Relaxed structures: Im-3m Ta(110) on P63/mmc Pt2B(10-10)

16 cells of Ta(110) on 4 of Pt2B(10-10), with [1-13] along [1-21-3]; the film is strained by +0.6% and −2.2% in the plane and +1.0% along its normal. The learned potential PET-MAD placed the film on the substrate, for up to three pairs of terminations. DFT then relaxed up to 6 Å on each side of the interface, with the rest of the substrate held and the rest of the film rigid, and the same atoms of each slab alone.

The interface (B40Pt80Ta80), relaxed in r2SCAN+rVV10:
200
Lattice="2.9233 10.3259 0 -11.6931 0 0 0 0 35.84" pbc="T T F"
B -10.228 2.556 6.714
B -7.305 2.556 6.714
B -4.382 2.556 6.714
B -1.458 2.556 6.714
Pt -8.765 1.164 7.045
Pt -5.842 1.164 7.045
Pt -2.919 1.164 7.045
Pt 0.005 1.164 7.045
Pt -8.768 3.948 7.048
Pt -5.844 3.948 7.048
Pt -2.921 3.948 7.048
Pt 0.002 3.948 7.048
B -8.772 7.716 7.121
B -5.848 7.716 7.121
B -2.925 7.716 7.121
B -0.002 7.716 7.121
Pt -7.313 9.106 7.545
Pt -4.39 9.106 7.545
Pt -1.467 9.106 7.545
Pt 1.456 9.106 7.545
Pt -7.309 6.334 7.554
Pt -4.386 6.334 7.554
Pt -1.462 6.334 7.554
Pt 1.461 6.334 7.554
B -7.312 7.74 9.32
B -4.389 7.74 9.32
B -1.466 7.74 9.32
B 1.458 7.74 9.32
Pt -10.228 1.154 9.479
Pt -7.305 1.154 9.479
Pt -4.382 1.154 9.479
Pt -1.458 1.154 9.479
Pt -10.231 4.005 9.479
Pt -7.307 4.005 9.479
Pt -4.384 4.005 9.479
Pt -1.461 4.005 9.479
B -8.767 2.578 10.149
B -5.843 2.578 10.149
B -2.92 2.578 10.149
B 0.003 2.578 10.149
Pt -8.771 6.382 10.21
Pt -5.848 6.382 10.21
Pt -2.925 6.382 10.21
Pt -0.002 6.382 10.21
Pt -8.775 9.107 10.207
Pt -5.852 9.107 10.207
Pt -2.928 9.107 10.207
Pt -0.005 9.107 10.207
Pt -8.77 1.195 11.912
Pt -5.846 1.195 11.912
Pt -2.923 1.195 11.912
Pt 0 1.195 11.912
Pt -8.77 3.968 11.912
Pt -5.846 3.968 11.912
Pt -2.923 3.968 11.912
Pt 0 3.968 11.912
B -8.77 7.744 11.912
B -5.846 7.744 11.912
B -2.923 7.744 11.912
B 0 7.744 11.912
B -10.231 2.581 12.755
B -7.308 2.581 12.755
B -4.385 2.581 12.755
B -1.462 2.581 12.755
Pt -7.308 6.358 12.755
Pt -4.385 6.358 12.755
Pt -1.462 6.358 12.755
Pt 1.462 6.358 12.755
Pt -7.308 9.131 12.755
Pt -4.385 9.131 12.755
Pt -1.462 9.131 12.755
Pt 1.462 9.131 12.755
Pt -1.513 1.188 14.433
Pt -10.182 3.975 14.433
B -7.3 7.715 14.417
B -4.385 7.745 14.418
B 1.462 7.744 14.418
B -1.469 7.774 14.417
Pt -10.091 1.237 14.467
Pt -4.451 1.218 14.503
Pt -7.244 3.945 14.501
Pt -1.604 3.926 14.466
Pt -4.381 3.923 14.65
Pt -7.314 1.24 14.652
B -0.001 2.581 15.109
Pt -8.77 6.324 15.249
Pt -5.854 6.346 15.23
Pt -2.946 6.326 15.151
Pt -0.026 6.379 15.171
Pt -8.743 9.11 15.17
Pt -2.915 9.143 15.23
Pt -5.824 9.163 15.151
Pt 0 9.165 15.249
B -2.957 2.493 15.427
B -8.738 2.671 15.427
B -5.848 2.582 15.506
Pt 0.103 1.141 16.779
Pt -0.105 4.021 16.779
B -8.732 7.677 16.947
B -5.784 7.723 16.905
B -2.986 7.766 16.905
B -0.038 7.811 16.948
Pt -2.733 1.172 17.177
Pt -8.964 3.989 17.178
Pt -5.913 1.227 17.277
Pt -5.785 3.938 17.274
Pt -8.859 1.32 17.613
Pt -2.838 3.842 17.612
Pt -4.298 6.272 17.646
Pt -1.531 6.276 17.593
Pt 1.336 6.368 17.616
Pt 1.587 9.121 17.615
Pt -7.239 9.211 17.592
Pt -4.472 9.218 17.646
Pt -7.263 6.386 17.712
Pt -1.507 9.102 17.713
B -1.089 2.456 17.94
B -10.61 2.705 17.943
B -4.267 2.227 18.131
B -7.428 2.935 18.131
Ta 0.244 1.007 19.624
Ta -0.249 4.154 19.623
Ta -4.343 0.384 19.842
Ta -2.372 2.298 19.848
Ta -9.325 2.863 19.849
Ta -7.356 4.777 19.842
Ta -6.825 1.564 19.903
Ta -4.874 3.598 19.901
Ta -2.832 5.536 19.893
Ta -5.475 6.84 19.921
Ta -0.713 7.417 19.886
Ta -8.062 8.071 19.885
Ta -3.3 8.646 19.921
Ta -5.942 9.951 19.893
Ta -9.889 5.992 20.043
Ta 1.114 9.495 20.042
Ta -0.003 2.58 22.107
Ta -9.147 1.28 22.208
Ta -4.586 1.95 22.227
Ta -7.112 3.212 22.227
Ta -2.551 3.881 22.208
Ta -5.109 5.171 22.214
Ta -0.541 5.782 22.16
Ta -7.664 6.445 22.204
Ta -3.102 7.089 22.239
Ta 1.459 7.743 22.231
Ta -5.673 8.398 22.239
Ta -1.111 9.042 22.204
Ta -8.234 9.704 22.16
Ta -3.665 10.316 22.214
Ta -2.021 0.709 22.25
Ta -9.677 4.452 22.251
Ta -4.295 0.322 24.54
Ta 0.272 0.967 24.54
Ta -6.853 1.612 24.54
Ta -2.285 2.258 24.54
Ta -9.411 2.903 24.54
Ta -4.843 3.549 24.54
Ta -0.276 4.194 24.54
Ta -7.401 4.839 24.54
Ta -2.834 5.485 24.54
Ta 1.734 6.13 24.54
Ta -5.391 6.775 24.54
Ta -0.824 7.421 24.54
Ta -7.949 8.066 24.54
Ta -3.382 8.711 24.54
Ta 1.186 9.357 24.54
Ta -5.94 10.002 24.54
Ta -2.009 0.644 26.921
Ta -9.135 1.289 26.921
Ta -4.567 1.935 26.921
Ta 0.001 2.58 26.921
Ta -7.125 3.226 26.921
Ta -2.557 3.871 26.921
Ta -9.683 4.516 26.921
Ta -5.115 5.162 26.921
Ta -0.548 5.807 26.921
Ta -7.673 6.452 26.921
Ta -3.105 7.098 26.921
Ta 1.462 7.743 26.921
Ta -5.663 8.389 26.921
Ta -1.096 9.034 26.921
Ta -8.221 9.679 26.921
Ta -3.654 10.325 26.921
Ta -4.288 0.321 29.151
Ta -11.414 0.967 29.151
Ta -6.846 1.612 29.151
Ta -2.278 2.257 29.151
Ta -9.404 2.903 29.151
Ta -4.836 3.548 29.151
Ta -0.269 4.194 29.151
Ta -7.394 4.839 29.151
Ta -2.827 5.484 29.151
Ta -9.952 6.13 29.151
Ta -5.384 6.775 29.151
Ta -0.817 7.42 29.151
Ta -7.942 8.066 29.151
Ta -3.375 8.711 29.151
Ta 1.193 9.357 29.151
Ta -5.932 10.002 29.151

The strained slab of Im-3m Ta(110) alone (Ta80), relaxed in r2SCAN+rVV10:
80
Lattice="2.9233 10.3259 0 -11.6931 0 0 0 0 22.4" pbc="T T F"
Ta -4.301 0.322 6.6
Ta 0.267 0.968 6.6
Ta -6.858 1.613 6.6
Ta -2.29 2.258 6.6
Ta -9.416 2.903 6.6
Ta -4.849 3.549 6.6
Ta -0.281 4.194 6.6
Ta -7.406 4.839 6.6
Ta -2.838 5.485 6.6
Ta 1.729 6.131 6.601
Ta -5.397 6.776 6.6
Ta -0.83 7.421 6.6
Ta -7.954 8.066 6.6
Ta -3.386 8.712 6.6
Ta 1.181 9.357 6.6
Ta -5.945 10.002 6.601
Ta -6.584 -0.001 8.858
Ta -2.017 0.645 8.858
Ta -9.142 1.29 8.858
Ta -4.575 1.935 8.858
Ta -0.007 2.581 8.858
Ta -7.132 3.226 8.858
Ta -2.565 3.871 8.858
Ta -9.69 4.517 8.858
Ta -5.123 5.162 8.858
Ta -0.555 5.807 8.858
Ta -7.681 6.453 8.858
Ta -3.113 7.098 8.858
Ta 1.455 7.744 8.858
Ta -5.671 8.389 8.858
Ta -1.103 9.034 8.858
Ta -8.229 9.68 8.858
Ta -4.3 0.322 11.202
Ta 0.268 0.967 11.202
Ta -6.858 1.613 11.202
Ta -2.29 2.258 11.202
Ta -9.416 2.903 11.202
Ta -4.848 3.549 11.202
Ta -0.281 4.194 11.202
Ta -7.406 4.839 11.202
Ta -2.838 5.485 11.202
Ta 1.729 6.13 11.202
Ta -5.396 6.776 11.202
Ta -0.829 7.421 11.202
Ta -7.954 8.066 11.202
Ta -3.386 8.712 11.202
Ta 1.181 9.357 11.202
Ta -5.944 10.002 11.202
Ta -6.582 -0.001 13.582
Ta -2.014 0.644 13.582
Ta -9.139 1.29 13.582
Ta -4.572 1.935 13.582
Ta -0.004 2.58 13.582
Ta -7.13 3.226 13.582
Ta -2.562 3.871 13.582
Ta -9.688 4.516 13.582
Ta -5.12 5.162 13.582
Ta -0.552 5.807 13.582
Ta -7.678 6.453 13.582
Ta -3.11 7.098 13.582
Ta 1.457 7.743 13.582
Ta -5.668 8.389 13.582
Ta -1.101 9.034 13.582
Ta -8.226 9.68 13.582
Ta -4.293 0.322 15.812
Ta 0.275 0.967 15.812
Ta -6.851 1.612 15.812
Ta -2.283 2.258 15.812
Ta -9.409 2.903 15.812
Ta -4.841 3.548 15.812
Ta -0.273 4.194 15.812
Ta -7.399 4.839 15.812
Ta -2.831 5.484 15.812
Ta 1.736 6.13 15.812
Ta -5.389 6.775 15.812
Ta -0.822 7.42 15.812
Ta -7.947 8.066 15.812
Ta -3.38 8.711 15.812
Ta 1.188 9.357 15.812
Ta -5.937 10.002 15.812
